Relaxed structures from a DFT study of the reaction NH2* + H* → NH* + H2(g) (elimination from an adsorbed fragment; the group's H leaves with the other site's H, and its N atom bonds to that site) at two bonded surface atoms (Ga-NH2 and N-H) on otherwise clean GaN(10-10)

They can include metastable forms and reference structures, such as a clean host or a free molecule. Learned potentials proposed many of the starting structures, and made any amorphous part.

A slab (Ga48H17N49), relaxed in r2SCAN+rVV10 with the first 48 atoms held:
114
Lattice="12.7076 0 0 0 10.3482 0 0 0 22.5" pbc="T T F"
H 0 4.658 6
H 3.177 4.658 6
H 6.354 4.658 6
H 9.531 4.658 6
H 0 9.832 6
H 3.177 9.832 6
H 6.354 9.832 6
H 9.531 9.832 6
H 0 2.281 6.529
H 3.177 2.281 6.529
H 6.354 2.281 6.529
H 9.531 2.281 6.529
H 0 7.455 6.529
H 3.177 7.455 6.529
H 6.354 7.455 6.529
H 9.531 7.455 6.529
Ga 0 0 7.483
Ga 3.177 0 7.483
Ga 6.354 0 7.483
Ga 9.531 0 7.483
N 0 1.949 7.483
N 3.177 1.949 7.483
N 6.354 1.949 7.483
N 9.531 1.949 7.483
Ga 0 5.174 7.483
Ga 3.177 5.174 7.483
Ga 6.354 5.174 7.483
Ga 9.531 5.174 7.483
N 0 7.123 7.483
N 3.177 7.123 7.483
N 6.354 7.123 7.483
N 9.531 7.123 7.483
Ga 1.589 2.587 8.4
Ga 4.765 2.587 8.4
Ga 7.942 2.587 8.4
Ga 11.119 2.587 8.4
N 1.589 4.536 8.4
N 4.765 4.536 8.4
N 7.942 4.536 8.4
N 11.119 4.536 8.4
Ga 1.589 7.761 8.4
Ga 4.765 7.761 8.4
Ga 7.942 7.761 8.4
Ga 11.119 7.761 8.4
N 1.589 9.71 8.4
N 4.765 9.71 8.4
N 7.942 9.71 8.4
N 11.119 9.71 8.4
N 1.596 1.93 10.224
N 4.764 1.925 10.22
N 7.939 1.928 10.221
N 11.121 1.925 10.223
Ga 1.588 5.13 10.246
Ga 4.762 5.135 10.241
Ga 7.945 5.131 10.242
Ga 11.118 5.131 10.247
N 1.586 7.095 10.219
N 4.764 7.098 10.22
N 7.944 7.095 10.219
N 11.118 7.096 10.221
Ga 1.587 10.314 10.243
Ga 4.764 10.31 10.243
Ga 7.945 10.313 10.242
Ga 11.12 10.308 10.246
Ga 0.006 2.584 11.112
Ga 3.192 2.584 11.136
Ga 6.34 2.581 11.124
Ga 9.529 2.584 11.107
Ga -0.001 7.761 11.107
Ga 3.173 7.763 11.102
Ga 6.355 7.762 11.099
Ga 9.531 7.759 11.107
N 3.182 4.525 11.17
N 6.351 4.522 11.16
N 9.527 4.521 11.169
N 12.706 4.521 11.163
N 0.001 9.697 11.163
N 3.175 9.695 11.155
N 6.356 9.694 11.152
N 9.531 9.695 11.162
N 0.006 1.904 13.005
N 3.176 1.898 12.996
N 6.364 1.895 12.98
N 9.535 1.903 12.999
Ga 6.392 5.128 13.044
N 3.17 7.082 12.991
N 6.359 7.077 12.99
N 9.53 7.072 12.999
N 12.704 7.074 12.996
Ga 3.138 5.134 13.068
Ga 9.528 5.125 13.095
Ga 12.701 5.128 13.087
Ga -0.001 10.307 13.089
Ga 3.163 10.3 13.074
Ga 6.367 10.297 13.068
Ga 9.534 10.304 13.086
Ga 7.94 2.708 13.636
Ga 11.124 2.72 13.639
Ga 1.582 7.897 13.638
Ga 4.764 7.899 13.623
Ga 7.945 7.899 13.634
Ga 11.118 7.895 13.637
Ga 1.601 2.717 13.657
Ga 4.774 2.503 13.844
N 4.768 4.512 13.797
N 1.578 4.513 13.893
N 7.937 4.503 13.912
N 11.115 4.511 13.896
N 1.585 9.686 13.895
N 4.767 9.693 13.868
N 7.946 9.687 13.892
N 11.119 9.685 13.89
N 4.669 3.825 15.167
H 5.562 4.001 15.631
